Relaxed point defects in Cu2CdSiSeS3 (Cm)

Each is one defect in a periodic cell, named by the atoms that it adds and removes. Nearby atoms may have rearranged, and its site needn't be the most stable one. Unless it was free, the lattice is the bulk crystal's, which may come from another functional.

One interstitial Se atom (Cd6Cu12S18Se7Si6, charge -3, atomic moments summing to 0.6 μB), loosely relaxed in r2SCAN:
49
Lattice="3.8481 -7.8053 -5.2043 3.9741 -7.8053 5.202 -7.8222 -7.8053 0.0024" pbc="T T T"
S 1.841 -9.418 -4.164
S -2.242 -13.431 -4.007
Cd -1.866 -15.685 -2.792
Si 1.877 -7.842 -2.751
Si -2.129 -11.723 -2.72
Si 5.512 -11.87 -2.639
Cd -1.939 -7.833 -2.557
Cd 2.167 -10.874 -1.93
S -3.852 -11.643 -1.463
Se -0.18 -19.526 -1.391
Se 3.528 -15.613 -1.383
Se -0.325 -11.818 -1.39
Se 3.712 -7.774 -1.381
Se -0.174 -3.865 -1.412
S 0.173 -15.746 -1.309
Se -4.247 -7.837 -1.308
S 0.256 -7.755 -1.285
S 4.698 -11.652 -0.564
Cu -3.638 -13.499 -0.202
Cu -0.129 -21.541 -0.096
Cu 0.101 -13.841 -0.096
Cu -0.006 -9.738 -0.137
Cu 0.553 -5.876 -0.085
Cu -4.291 -5.72 -0.099
Cu -0.036 -17.602 0.04
Cu 3.844 -17.604 -0.033
Cu 3.77 -13.633 -0.018
Cu -3.933 -9.926 0.044
Cu 3.67 -9.741 -0.033
Cu 0.04 -1.848 -0.007
S -2.459 -6.509 0.946
S -2.035 -17.146 1.113
S -1.827 -13.878 1.127
S 1.919 -17.791 1.199
S 5.804 -13.962 1.18
S -5.895 -10.085 1.205
S -1.95 -9.704 1.16
S 2.453 -5.685 1.185
S 1.903 -13.451 1.251
S 1.819 -9.982 1.283
Se -0.391 -4.806 1.905
Cd -1.941 -19.442 2.171
Si -2.142 -7.924 2.364
Si -2.003 -15.549 2.464
Si 1.934 -11.719 2.533
Cd 1.95 -7.74 2.538
Cd -1.835 -11.795 2.553
S -3.665 -15.606 3.836
S 0.291 -11.701 3.928

One interstitial Cd atom (Cd7Cu12S18Se6Si6, charge +2), relaxed in r2SCAN:
49
Lattice="3.8481 -7.8053 -5.2043 3.9741 -7.8053 5.202 -7.8222 -7.8053 0.0024" pbc="T T T"
S -2.063 -13.159 -4.07
S 1.865 -9.481 -4.025
Si -2.081 -11.421 -2.801
Si 1.832 -7.777 -2.756
Cd 1.949 -11.681 -2.716
Cd -1.933 -16.962 -1.814
Cd -1.916 -14.099 -1.765
S 4.116 -11.729 -1.379
S -3.727 -11.559 -1.376
S 0.209 -7.774 -1.352
Se -0.289 -19.514 -1.338
S 0.253 -15.523 -1.27
Se 3.657 -15.532 -1.319
Se -0.298 -11.566 -1.333
Se 3.618 -7.763 -1.261
Se -0.282 -3.864 -1.275
Se -4.195 -7.719 -1.228
Cu 0.004 -21.529 0.029
Cu 3.931 -17.575 -0.048
Cu -0.04 -17.464 0.027
Cu 3.887 -13.529 0.014
Cu -3.919 -13.421 -0.005
Cu 3.941 -9.917 0.024
Cu -3.93 -9.776 0.028
Cu -0.012 -9.56 0.044
Cu -0.048 -5.944 -0.037
Cu -3.938 -5.655 0.025
Cu -0.034 -1.817 0.016
Cu -0.009 -13.614 0.079
S 1.946 -17.555 1.118
S 5.843 -13.882 1.148
S -5.914 -10.132 1.104
S 1.939 -9.984 1.143
S 1.919 -5.739 1.124
S -2.003 -13.842 1.235
S 1.942 -13.333 1.184
S -1.993 -9.439 1.186
S -2.003 -6.042 1.157
S -1.978 -17.282 1.254
Si 1.901 -4.059 2.389
Cd 5.888 -11.747 2.526
Cd -1.857 -11.601 2.529
Si 1.923 -11.648 2.505
Cd 2.052 -7.875 2.537
Si -1.957 -7.733 2.465
Si -1.994 -15.561 2.567
Cd 1.993 -15.455 2.579
S -3.655 -15.562 3.919
S 0.266 -11.63 3.873

One interstitial Cd atom (Cd7Cu12S18Se6Si6, charge +1, atomic moments summing to 0.6 μB), relaxed in r2SCAN:
49
Lattice="3.8481 -7.8053 -5.2043 3.9741 -7.8053 5.202 -7.8222 -7.8053 0.0024" pbc="T T T"
S -2.07 -13.135 -4.114
S 1.829 -9.466 -4.002
Si -2.066 -11.443 -2.804
Cd 1.95 -11.673 -2.717
Si 1.718 -7.77 -2.706
Cd -1.917 -16.883 -1.844
Cd -1.901 -14.197 -1.822
Se 3.807 -15.538 -1.352
S 4.111 -11.717 -1.38
S -3.693 -11.573 -1.357
S 0.046 -7.769 -1.369
Se -0.317 -19.528 -1.33
Se -0.295 -11.575 -1.334
Se 3.455 -7.778 -1.259
Se -0.291 -3.844 -1.276
S 0.458 -15.522 -1.194
Se -4.207 -7.731 -1.204
Cu 3.919 -17.571 -0.053
Cu -0.047 -17.469 0.005
Cu -3.895 -13.475 -0.05
Cu 3.883 -13.538 0
Cu 3.96 -9.875 -0.007
Cu -0.02 -9.563 0.036
Cu -0.042 -5.937 -0.044
Cu -0.064 -1.799 0.046
Cu -0.041 -21.551 0.065
Cu -0.019 -13.613 0.05
Cu -3.899 -9.786 0.056
Cu -3.911 -5.669 0.05
S 1.939 -17.575 1.11
S -5.918 -10.145 1.076
S 1.945 -9.993 1.117
S 1.93 -5.708 1.094
S 5.803 -13.867 1.191
S 1.938 -13.309 1.164
S -1.966 -9.445 1.227
S -1.973 -6.051 1.183
S -1.974 -17.28 1.278
S -1.993 -13.836 1.253
Si 1.89 -4.039 2.383
Cd 1.895 -15.45 2.508
Si 1.919 -11.641 2.5
Cd 2.136 -7.862 2.45
Si -1.867 -7.735 2.516
Si -1.993 -15.555 2.578
Cd 5.909 -11.73 2.567
Cd -1.877 -11.611 2.568
S -3.653 -15.563 3.929
S 0.27 -11.642 3.879

One interstitial Si atom (Cd6Cu12S18Se6Si7, charge +4), loosely relaxed in r2SCAN:
49
Lattice="3.8481 -7.8053 -5.2043 3.9741 -7.8053 5.202 -7.8222 -7.8053 0.0024" pbc="T T T"
S 1.866 -9.31 -4.145
S -2.059 -13.42 -3.968
Cd -1.964 -15.625 -2.708
Si -2.121 -11.711 -2.686
Si 1.824 -7.694 -2.714
Cd 1.627 -11.163 -2.563
S 3.98 -11.905 -1.592
Se 3.737 -15.538 -1.467
Se -0.3 -19.482 -1.268
S 0.159 -15.638 -1.304
S -3.772 -11.707 -1.304
Se 3.628 -7.873 -1.33
S 0.176 -7.819 -1.334
Se -0.306 -3.89 -1.277
Se -0.384 -11.791 -1.214
Se -4.117 -7.777 -1.237
Cu -3.639 -13.67 -0.245
Cu -4.203 -5.653 -0.182
Cu -0.107 -9.684 -0.061
Cu -0.046 -5.956 -0.082
Cu -0.026 -1.83 -0.058
Cu 0.018 -21.503 0.038
Cu -0.046 -17.461 0.027
Cu -0.019 -13.834 0.041
Cu -3.955 -9.867 -0.011
Cu 3.925 -17.89 0.224
Cu 3.877 -13.568 0.215
Cu 3.813 -9.517 0.381
S 1.83 -10.175 1.06
S -5.924 -9.984 1.107
S 1.896 -17.837 1.163
S -1.967 -17.278 1.238
S -1.969 -13.903 1.21
S 5.867 -13.805 1.178
S 1.893 -13.493 1.201
S -2.028 -9.538 1.15
S -1.924 -6.036 1.348
S 1.894 -5.702 1.295
Si -5.792 -11.592 2.442
Si -0.008 -5.873 2.393
Cd -1.922 -19.466 2.547
Cd 2.01 -15.684 2.504
Si 1.9 -11.796 2.496
Cd -1.924 -11.732 2.503
Cd 2.365 -8.237 2.504
Si -2.128 -7.943 2.497
Si -1.926 -15.578 2.554
S 0.228 -11.639 3.838
S -3.562 -15.527 3.961

S in place of one Cu atom (Cd6Cu11S19Se6Si6, charge +1), loosely relaxed in r2SCAN:
48
Lattice="3.8481 -7.8053 -5.2043 3.9741 -7.8053 5.202 -7.8222 -7.8053 0.0024" pbc="T T T"
S -2.962 -14.126 -4.404
S 1.831 -9.522 -4.027
S -1.353 -13.216 -3.613
Cd -2.123 -15.935 -2.707
Cd 1.948 -11.688 -2.677
Si 1.766 -7.796 -2.731
Si -2.017 -11.408 -2.616
S 0.078 -15.571 -1.412
S -3.751 -11.678 -1.407
Se -0.269 -3.92 -1.361
Se -0.324 -19.609 -1.277
Se 3.566 -15.61 -1.326
S 4.098 -11.738 -1.348
Se -4.234 -7.776 -1.304
S 0.106 -7.817 -1.347
Se 3.534 -7.801 -1.27
Se -0.255 -11.553 -1.171
Cu -0.07 -17.477 -0.159
Cu 3.918 -9.886 -0.055
Cu -0.022 -5.954 -0.056
Cu -3.731 -5.708 -0.148
Cu -0.078 -1.867 -0.079
Cu 3.871 -17.63 -0.004
Cu -0.048 -13.747 -0.043
Cu 3.787 -13.596 -0.009
Cu -3.944 -13.544 -0.046
Cu -3.954 -9.851 -0.039
Cu 0.013 -9.559 0.133
S 1.862 -17.684 1.12
S -1.977 -17.309 1.134
S 5.708 -13.973 1.115
S -2.022 -13.915 1.128
S 1.847 -13.36 1.138
S -5.943 -10.165 1.061
S 1.911 -5.644 1.134
S 1.972 -9.984 1.157
S -2.045 -9.509 1.173
S -1.925 -6.083 1.178
Cd 5.92 -11.777 2.349
Si -2.048 -15.622 2.451
Cd 1.945 -15.517 2.49
Cd -2.009 -11.744 2.502
Si 1.891 -11.682 2.474
Si -2.062 -7.81 2.477
Cd 1.945 -7.786 2.487
Si 1.923 -3.972 2.481
S -3.718 -15.678 3.77
S 0.2 -11.631 3.805

S in place of one Si atom (Cd6Cu12S19Se6Si5, charge +2), loosely relaxed in r2SCAN:
48
Lattice="3.8481 -7.8053 -5.2043 3.9741 -7.8053 5.202 -7.8222 -7.8053 0.0024" pbc="T T T"
S -2.031 -13.43 -3.993
S 1.892 -9.513 -4.035
Cd 1.975 -11.777 -2.792
Cd -1.943 -15.652 -2.677
Si -2.06 -11.716 -2.705
Si 1.859 -7.819 -2.717
S 4.081 -11.69 -1.36
Se -0.259 -19.511 -1.293
S -3.731 -11.716 -1.337
Se -0.237 -11.734 -1.326
Se -4.196 -7.791 -1.305
S 0.204 -7.798 -1.344
Se 3.642 -7.811 -1.308
Se -0.259 -3.855 -1.272
S 0.147 -15.605 -1.167
Se 3.639 -15.571 -1.183
Cu -0.006 -9.715 -0.06
Cu 0.03 -21.557 -0.008
Cu 3.936 -17.603 0.007
Cu -0.052 -17.458 0.028
Cu -0.04 -13.762 0.047
Cu -3.955 -13.575 -0.009
Cu 3.921 -13.524 0.031
Cu -3.847 -9.878 -0.018
Cu 3.867 -9.862 -0.002
Cu -0.013 -5.898 -0.005
Cu -3.927 -5.677 -0.017
Cu 0.025 -1.792 0.021
S -1.988 -6.091 0.957
S -2.014 -13.936 1.142
S 5.862 -13.938 1.125
S -1.928 -9.558 1.066
S 1.928 -17.827 1.175
S -2.015 -17.342 1.175
S 1.931 -13.413 1.222
S -5.852 -10.014 1.165
S 1.917 -10.008 1.192
S 1.93 -5.613 1.196
Si -2.001 -15.636 2.488
Cd 2.013 -15.645 2.526
Cd -1.912 -11.756 2.482
Cd 5.919 -11.756 2.479
Si 1.921 -11.708 2.517
S -1.998 -7.887 2.523
Cd 2.013 -7.819 2.505
Si 1.919 -3.901 2.499
S -3.663 -15.595 3.853
S 0.227 -11.646 3.867

S in place of one Si atom (Cd6Cu12S19Se6Si5, charge +1, atomic moments summing to 0.8 μB), loosely relaxed in r2SCAN:
48
Lattice="3.8481 -7.8053 -5.2043 3.9741 -7.8053 5.202 -7.8222 -7.8053 0.0024" pbc="T T T"
S -2.023 -13.443 -3.998
S 1.898 -9.519 -4.024
Cd 1.979 -11.799 -2.813
Si -2.04 -11.736 -2.699
Si 1.87 -7.821 -2.723
Cd -1.897 -15.645 -2.64
S 4.079 -11.694 -1.36
S 0.21 -7.794 -1.36
Se -0.267 -19.51 -1.283
S -3.719 -11.723 -1.342
Se -0.221 -11.748 -1.322
Se -4.199 -7.794 -1.301
Se 3.65 -7.802 -1.312
Se -0.248 -3.827 -1.311
Se 3.626 -15.587 -1.201
S 0.12 -15.641 -1.085
Cu 0.015 -9.702 -0.074
Cu 0.026 -5.884 -0.067
Cu 0.027 -21.562 0.004
Cu 3.934 -17.608 0.018
Cu -3.955 -13.569 0.002
Cu 3.898 -13.528 0.023
Cu -3.87 -9.879 -0.018
Cu 3.869 -9.861 -0.014
Cu -3.932 -5.671 -0.047
Cu 0.025 -1.801 0.023
Cu -0.062 -17.5 0.092
Cu -0.039 -13.76 0.075
S -1.96 -6.004 0.883
S -1.92 -9.592 1.044
S 5.848 -13.939 1.123
S 1.937 -17.841 1.191
S -2.04 -17.347 1.203
S -2.025 -13.934 1.168
S 1.929 -13.404 1.228
S -5.857 -10.004 1.178
S 1.917 -9.995 1.176
S 1.928 -5.606 1.195
Cd -1.885 -19.57 2.477
Si -2.013 -15.637 2.501
Cd 2.009 -15.644 2.523
Cd -1.927 -11.736 2.475
Si 1.918 -11.688 2.509
S -2.031 -7.913 2.52
Cd 1.998 -7.814 2.511
Si 1.92 -3.899 2.503
S 0.22 -11.627 3.842
S -3.671 -15.59 3.863

Se in place of one Cu atom (Cd6Cu11S18Se7Si6, charge +1), loosely relaxed in r2SCAN:
48
Lattice="3.8481 -7.8053 -5.2043 3.9741 -7.8053 5.202 -7.8222 -7.8053 0.0024" pbc="T T T"
S 1.832 -9.516 -4.039
S -1.723 -13.424 -3.716
Cd 1.935 -11.721 -2.716
Si 1.818 -7.879 -2.66
Si -2.015 -11.584 -2.632
Cd -1.977 -15.795 -2.507
Se -0.323 -19.483 -1.379
S 4.088 -11.672 -1.385
S 0.129 -7.825 -1.351
S 0.228 -15.557 -1.296
Se 3.648 -15.592 -1.305
S -3.726 -11.649 -1.343
Se -4.226 -7.756 -1.32
Se -0.266 -3.983 -1.333
Se -0.239 -11.608 -1.232
Se 3.575 -7.775 -1.223
Cu 0.001 -17.481 -0.108
Cu 3.876 -17.661 -0.021
Cu 0.029 -13.701 -0.001
Cu -3.897 -13.487 0.001
Cu 3.919 -13.518 -0.045
Cu 3.917 -9.873 -0.017
Cu -3.965 -9.801 -0.012
Cu -0.011 -6.011 -0.007
Cu -3.901 -5.726 -0.025
Cu -0.086 -1.981 -0.033
Cu -0.024 -9.591 0.09
Se 0.242 -22.125 0.425
S 1.906 -17.804 1.141
S -1.939 -17.29 1.091
S -1.967 -13.878 1.133
S -5.955 -9.957 1.116
S 1.928 -5.526 1.1
S 5.785 -13.927 1.215
S 1.962 -13.392 1.158
S 1.947 -10.011 1.157
S -2.023 -9.473 1.182
S -1.967 -6.094 1.156
Cd 1.893 -7.73 2.335
Si -1.976 -15.602 2.397
Si 1.906 -3.844 2.439
Cd -1.888 -19.409 2.5
Cd 1.97 -15.602 2.458
Cd -1.941 -11.686 2.495
Si 1.912 -11.699 2.479
Si -2.003 -7.782 2.496
S -3.734 -15.87 3.63
S 0.237 -11.684 3.835

Se in place of one Cd atom (Cd5Cu12S18Se7Si6, charge +1, atomic moments summing to 0.8 μB), relaxed in r2SCAN:
48
Lattice="3.8481 -7.8053 -5.2043 3.9741 -7.8053 5.202 -7.8222 -7.8053 0.0024" pbc="T T T"
S -2.028 -13.275 -4.007
S 1.861 -9.532 -4.015
Se -2.504 -15.654 -3.166
Si 1.786 -7.814 -2.754
Cd 1.955 -11.77 -2.705
Si -2.033 -11.614 -2.654
S 0.186 -15.631 -1.353
Se 3.71 -7.808 -1.4
Se -0.236 -19.562 -1.265
Se 3.67 -15.596 -1.299
S -3.715 -11.667 -1.316
Se -0.243 -11.675 -1.261
S 4.114 -11.724 -1.343
Se -4.189 -7.797 -1.255
S 0.21 -7.8 -1.315
Se -0.264 -3.902 -1.295
Cu 0.032 -13.815 -0.082
Cu 3.913 -17.649 -0.027
Cu 0.042 -17.45 -0.027
Cu -3.872 -13.563 0
Cu 3.87 -13.564 0.008
Cu 3.97 -9.859 -0.01
Cu -0.035 -9.645 0.036
Cu -0.026 -5.954 0.012
Cu -3.95 -5.729 0.04
Cu -0.002 -1.837 0.043
Cu 0.021 -21.62 0.09
Cu -3.943 -9.848 0.061
S 1.964 -10.011 1.114
S 1.961 -5.654 1.144
S 1.962 -17.755 1.191
S -1.929 -17.308 1.177
S -1.941 -13.929 1.156
S 5.824 -13.903 1.171
S 1.924 -13.392 1.18
S -5.894 -10.15 1.176
S -1.981 -9.51 1.214
S -1.989 -6.13 1.17
Cd -1.884 -19.499 2.508
Si -1.975 -15.614 2.496
Cd 1.996 -15.573 2.526
Cd -1.882 -11.738 2.485
Si 1.926 -11.691 2.485
Cd 2.018 -7.854 2.486
Si -2.013 -7.813 2.541
Si 1.956 -4.007 2.543
S -3.66 -15.611 3.834
S 0.264 -11.696 3.857

Se in place of one Si atom (Cd6Cu12S18Se7Si5, charge +1, atomic moments summing to 0.8 μB), relaxed in r2SCAN:
48
Lattice="3.8481 -7.8053 -5.2043 3.9741 -7.8053 5.202 -7.8222 -7.8053 0.0024" pbc="T T T"
S -2.014 -13.453 -4.009
S 1.903 -9.51 -4.018
Cd 1.998 -11.769 -2.8
Si -2.038 -11.745 -2.715
Si 1.87 -7.813 -2.717
Cd -1.926 -15.644 -2.635
S -3.724 -11.763 -1.373
S 4.09 -11.682 -1.356
S 0.204 -7.792 -1.364
Se -0.264 -19.51 -1.28
Se -0.212 -11.775 -1.348
Se -4.191 -7.813 -1.297
Se 3.638 -7.807 -1.298
Se -0.26 -3.821 -1.3
Se 3.699 -15.557 -1.141
S 0.047 -15.618 -1.03
Cu -3.907 -9.929 -0.056
Cu 0.048 -9.725 -0.121
Cu 0.034 -5.888 -0.079
Cu -3.94 -5.686 -0.066
Cu 0.038 -21.561 0.001
Cu 3.939 -17.616 0.028
Cu -3.956 -13.576 0.006
Cu 3.87 -9.86 -0.004
Cu 0.025 -1.796 0.03
Cu -0.075 -17.513 0.105
Cu -0.049 -13.729 0.116
Cu 3.925 -13.491 0.053
S -1.92 -9.685 0.926
S -1.96 -5.985 0.88
S 5.874 -13.929 1.14
S 1.934 -17.844 1.182
S -2.05 -17.344 1.218
S -2.041 -13.927 1.19
S 1.938 -13.395 1.226
S -5.86 -10.002 1.181
S 1.916 -9.992 1.178
S 1.923 -5.603 1.193
Si -2.01 -15.632 2.511
Cd 2.008 -15.644 2.511
Cd 5.921 -11.759 2.48
Cd -1.925 -11.723 2.47
Si 1.912 -11.684 2.511
Se -2.051 -7.867 2.49
Cd 2.013 -7.811 2.511
Si 1.926 -3.898 2.503
S 0.218 -11.627 3.845
S -3.666 -15.593 3.872

Cu in place of one S atom (Cd6Cu13S17Se6Si6, charge +1), relaxed in r2SCAN:
48
Lattice="3.8481 -7.8053 -5.2043 3.9741 -7.8053 5.202 -7.8222 -7.8053 0.0024" pbc="T T T"
Cu -2.063 -13.352 -4.43
S 1.865 -9.504 -4.007
Cd -1.945 -15.487 -2.86
Si -2.058 -11.784 -2.745
Si 1.863 -7.814 -2.693
Cd 1.963 -11.69 -2.638
S 0.146 -15.587 -1.376
Se -0.23 -19.483 -1.252
Se 3.628 -15.609 -1.261
S -3.703 -11.712 -1.335
Se -0.284 -11.705 -1.295
S 4.12 -11.686 -1.286
S 0.214 -7.807 -1.306
Se 3.708 -7.776 -1.349
Se -0.264 -3.913 -1.279
Se -4.229 -7.841 -1.209
Cu -0.368 -21.649 -0.268
Cu -3.622 -5.818 -0.227
Cu 0.014 -17.396 0.025
Cu -0.025 -13.761 -0.019
Cu -3.948 -13.564 -0.009
Cu 3.857 -13.546 0.022
Cu -3.911 -9.929 0.038
Cu 3.931 -9.792 0.001
Cu -0.023 -9.653 0.029
Cu 0.043 -5.961 0.014
Cu 3.873 -17.652 0.05
Cu -0.013 -1.918 0.068
S 1.918 -17.812 1.208
S -1.956 -17.289 1.21
S -1.998 -13.901 1.182
S 5.789 -13.887 1.221
S 1.897 -13.431 1.215
S -5.87 -10.032 1.205
S 1.943 -10.024 1.153
S -1.981 -9.493 1.194
S -1.924 -6.08 1.217
S 1.955 -5.616 1.23
Cd -1.878 -19.489 2.54
Si -2.011 -15.589 2.499
Cd -1.881 -11.711 2.475
Si 1.934 -11.712 2.499
Si -1.996 -7.804 2.52
Cd 1.979 -7.843 2.506
Si 1.921 -3.913 2.536
Cd 2.015 -15.621 2.563
S -3.662 -15.691 3.887
S 0.249 -11.667 3.884

Cu in place of one S atom (Cd6Cu13S17Se6Si6, charge -1), loosely relaxed in r2SCAN:
48
Lattice="3.8481 -7.8053 -5.2043 3.9741 -7.8053 5.202 -7.8222 -7.8053 0.0024" pbc="T T T"
S 1.883 -9.544 -3.997
S -1.947 -13.68 -3.839
Cd 1.947 -11.794 -2.724
Si 1.86 -7.823 -2.703
Si -1.98 -11.911 -2.645
Cd -1.125 -15.654 -2.142
S 0.075 -7.828 -1.542
Se 3.525 -15.614 -1.373
Se 3.73 -7.797 -1.41
S -3.691 -11.775 -1.313
S 4.091 -11.674 -1.326
Se -4.181 -7.82 -1.308
Se -0.23 -3.768 -1.276
Se -0.273 -19.327 -1.172
Se -0.199 -11.98 -1.201
Cu 1.178 -15.634 -0.93
Cu 0.084 -9.724 -0.245
Cu 0.076 -5.97 -0.238
Cu 3.941 -17.64 -0.002
Cu -4.011 -13.647 0.004
Cu 3.911 -13.576 -0.05
Cu -3.933 -9.897 -0.017
Cu 3.831 -9.785 -0.042
Cu -3.962 -5.746 -0.02
Cu 0.084 -21.448 0.126
Cu -0.243 -17.053 0.243
Cu 0.067 -1.785 0.154
Cu -0.155 -14.144 0.305
S -1.87 -9.578 0.944
S -1.889 -6.05 0.924
S 5.845 -13.929 1.138
S 1.967 -18.109 1.169
S 1.967 -13.226 1.183
S 1.888 -9.872 1.184
S 1.888 -5.531 1.212
S -2.166 -17.314 1.343
S -2.134 -13.87 1.33
S -5.801 -9.867 1.327
Cd 1.597 -15.682 1.92
Si -2.134 -7.807 2.118
Cd -1.849 -19.602 2.519
Si 1.943 -11.583 2.514
Cd 2.057 -7.717 2.506
Si 1.938 -3.815 2.541
Si -2.089 -15.592 2.624
Cd -1.938 -11.593 2.553
S 0.252 -11.67 3.852
S -3.713 -15.528 4.011

Cu in place of one S atom (Cd6Cu13S17Se6Si6, charge -3), relaxed in r2SCAN:
48
Lattice="3.8481 -7.8053 -5.2043 3.9741 -7.8053 5.202 -7.8222 -7.8053 0.0024" pbc="T T T"
S -1.932 -13.635 -3.967
S 1.908 -9.514 -3.939
Si -1.877 -11.928 -2.682
Cd 1.959 -11.807 -2.745
Cd -5.746 -11.805 -2.566
Si 1.736 -7.798 -2.64
Cd -1.741 -15.864 -2.524
S -0.026 -7.842 -1.521
Se 3.777 -15.582 -1.362
S 4.119 -11.694 -1.381
Se -4.05 -7.833 -1.397
Se 3.592 -7.76 -1.364
S -3.559 -11.742 -1.31
Se -0.203 -3.799 -1.25
Se -0.31 -19.364 -1.222
Cu 0.285 -15.423 -1.184
Se -0.145 -11.921 -1.176
Cu -1.082 -17.129 -0.359
Cu 0.116 -6.025 -0.184
Cu 3.928 -9.803 -0.099
Cu 0.028 -9.638 -0.106
Cu 4.044 -17.602 -0.035
Cu -3.903 -13.601 0
Cu 3.9 -13.565 -0.026
Cu -3.797 -9.825 -0.003
Cu -3.842 -5.792 -0.044
Cu 0.022 -21.419 0.139
Cu -0.024 -1.771 0.08
Cu -0.037 -13.671 0.495
S -5.84 -10.121 1.031
S -1.819 -6.066 1.011
S 1.949 -9.968 1.122
S 2.183 -18.159 1.169
Cd 0.889 -16.003 1.199
S 5.822 -13.894 1.207
S -1.866 -9.46 1.157
S 1.961 -5.643 1.177
S 2.078 -13.36 1.32
S -2.103 -13.821 1.408
S -2.252 -17.331 1.499
Si 1.948 -3.912 2.45
Si 2.021 -11.647 2.486
Cd 2.12 -7.839 2.51
Si -2.035 -7.674 2.492
Cd -1.873 -11.519 2.639
Si -2.039 -15.557 2.694
S 0.349 -11.679 3.861
S -3.68 -15.49 4.046

Cu in place of one S atom (Cd6Cu13S17Se6Si6, charge -2, atomic moments summing to 0.6 μB), relaxed in r2SCAN:
48
Lattice="3.8481 -7.8053 -5.2043 3.9741 -7.8053 5.202 -7.8222 -7.8053 0.0024" pbc="T T T"
S -1.926 -13.625 -3.957
S 1.926 -9.522 -3.961
Cd 1.969 -11.806 -2.755
Si -1.888 -11.91 -2.672
Si 1.798 -7.81 -2.66
Cd -5.769 -11.806 -2.617
Cd -1.643 -15.789 -2.491
S 0.054 -7.844 -1.511
Se 3.622 -15.591 -1.35
S 4.114 -11.695 -1.361
Se -4.114 -7.831 -1.366
Se 3.667 -7.771 -1.371
S -3.594 -11.762 -1.332
Se -0.197 -3.799 -1.258
Se -0.288 -19.354 -1.215
Se -0.142 -11.941 -1.179
Cu 0.447 -15.426 -1.128
Cu -0.933 -17.171 -0.303
Cu 0.135 -6.008 -0.203
Cu 3.913 -9.809 -0.09
Cu 0.059 -9.667 -0.138
Cu -3.86 -5.763 -0.058
Cu 4.048 -17.602 -0.031
Cu -3.933 -13.603 0.003
Cu 3.891 -13.57 -0.027
Cu -3.845 -9.87 -0.036
Cu 0.036 -21.43 0.145
Cu 0.014 -1.782 0.079
Cu -0.064 -13.691 0.501
S -1.829 -6.061 0.963
S -5.83 -10.056 1.12
S -1.882 -9.498 1.071
S 2.18 -18.137 1.183
S 5.827 -13.911 1.18
S 1.938 -9.952 1.152
S 1.951 -5.625 1.199
Cd 0.884 -15.992 1.336
S 2.057 -13.367 1.315
S -2.131 -13.818 1.404
S -2.254 -17.311 1.461
Si -2.071 -7.721 2.337
Si 2.011 -11.648 2.491
Cd 2.016 -7.822 2.549
Si 1.944 -3.902 2.479
Cd -1.866 -11.519 2.619
Si -2.092 -15.551 2.69
S 0.339 -11.661 3.859
S -3.734 -15.496 4.035

Cu in place of one Se atom (Cd6Cu13S18Se5Si6, charge +1), relaxed in r2SCAN:
48
Lattice="3.8481 -7.8053 -5.2043 3.9741 -7.8053 5.202 -7.8222 -7.8053 0.0024" pbc="T T T"
S -2.065 -13.455 -3.987
S 1.884 -9.494 -4.001
Cd 1.902 -11.734 -2.778
Si -2.056 -11.722 -2.708
Si 1.976 -7.809 -2.656
Cd -2.079 -15.622 -2.593
S -3.76 -11.692 -1.366
S 4.074 -11.719 -1.415
Se -0.259 -19.523 -1.32
S 0.178 -15.607 -1.349
Se 3.639 -15.59 -1.312
Se -0.278 -11.712 -1.297
Se -4.18 -7.803 -1.336
S 0.25 -7.799 -1.335
Se -0.257 -3.876 -1.315
Cu 3.577 -7.785 -1.009
Cu -0.034 -5.955 -0.054
Cu -0.011 -21.572 -0.005
Cu 3.922 -17.643 -0.013
Cu 0.029 -17.472 -0.026
Cu 0.05 -13.76 -0.021
Cu 3.889 -13.534 -0.01
Cu -3.954 -9.858 -0.001
Cu -0.047 -9.644 -0.036
Cu -3.972 -5.752 0.002
Cu -0.034 -1.839 0.005
Cu 3.959 -10.062 0.129
Cu -3.867 -13.354 0.157
S -1.957 -17.297 1.12
S -1.957 -13.955 1.105
S 1.921 -9.995 1.122
S -1.996 -6.124 1.133
S 1.918 -5.599 1.136
S 1.944 -17.841 1.157
S 5.853 -13.947 1.157
S 1.946 -13.405 1.194
S -5.916 -9.965 1.192
S -1.992 -9.505 1.168
Cd 5.901 -11.751 2.43
Si -2.009 -15.621 2.488
Cd 2.064 -15.64 2.487
Cd -1.88 -11.717 2.464
Si 1.924 -11.701 2.493
Si -2.008 -7.805 2.482
Cd 2.001 -7.811 2.494
Si 1.931 -3.889 2.473
S -3.668 -15.607 3.848
S 0.252 -11.693 3.857

Cu in place of one Se atom (Cd6Cu13S18Se5Si6, charge -1), relaxed in r2SCAN:
48
Lattice="3.8481 -7.8053 -5.2043 3.9741 -7.8053 5.202 -7.8222 -7.8053 0.0024" pbc="T T T"
S 1.829 -9.402 -4.016
S -2.064 -13.591 -3.858
Cd 1.94 -11.623 -2.792
Si -2.032 -11.805 -2.727
Cd 1.979 -4.057 -2.665
Si 1.782 -7.656 -2.646
Cd -2.213 -16.056 -1.936
Se 3.715 -15.594 -1.375
S 4.108 -11.65 -1.436
S -0.052 -7.769 -1.449
Se -0.273 -19.557 -1.349
S 0.28 -15.617 -1.328
S -3.689 -11.73 -1.315
Se -0.247 -11.69 -1.308
Se -0.274 -3.839 -1.307
Se -4.166 -7.785 -1.247
Cu 3.362 -7.672 -1.118
Cu 0.035 -13.757 -0.053
Cu 3.836 -13.505 -0.143
Cu 4.167 -9.718 -0.122
Cu 0.018 -9.58 -0.06
Cu -0.065 -5.959 -0.089
Cu 3.929 -17.645 -0.041
Cu -0.023 -17.489 -0.033
Cu -3.923 -9.871 0.01
Cu 0.009 -21.568 0.078
Cu -4.02 -5.721 0.07
Cu -0.04 -1.796 0.053
Cu -3.798 -13.427 0.176
S 5.737 -13.864 1.042
S 2.04 -10.001 1.009
S 1.936 -17.937 1.102
S 1.952 -13.387 1.14
S 1.936 -5.639 1.073
S -1.888 -13.959 1.202
S -5.882 -9.978 1.179
S -1.948 -9.505 1.166
S -2 -6.078 1.163
S -1.87 -17.395 1.328
Cd 1.868 -15.689 2.339
Si 1.954 -11.68 2.429
Cd 2.084 -7.857 2.394
Si 1.924 -3.917 2.405
Cd -1.874 -11.711 2.496
Si -1.964 -7.794 2.468
Si -1.965 -15.648 2.555
S 0.287 -11.697 3.823
S -3.663 -15.579 3.863
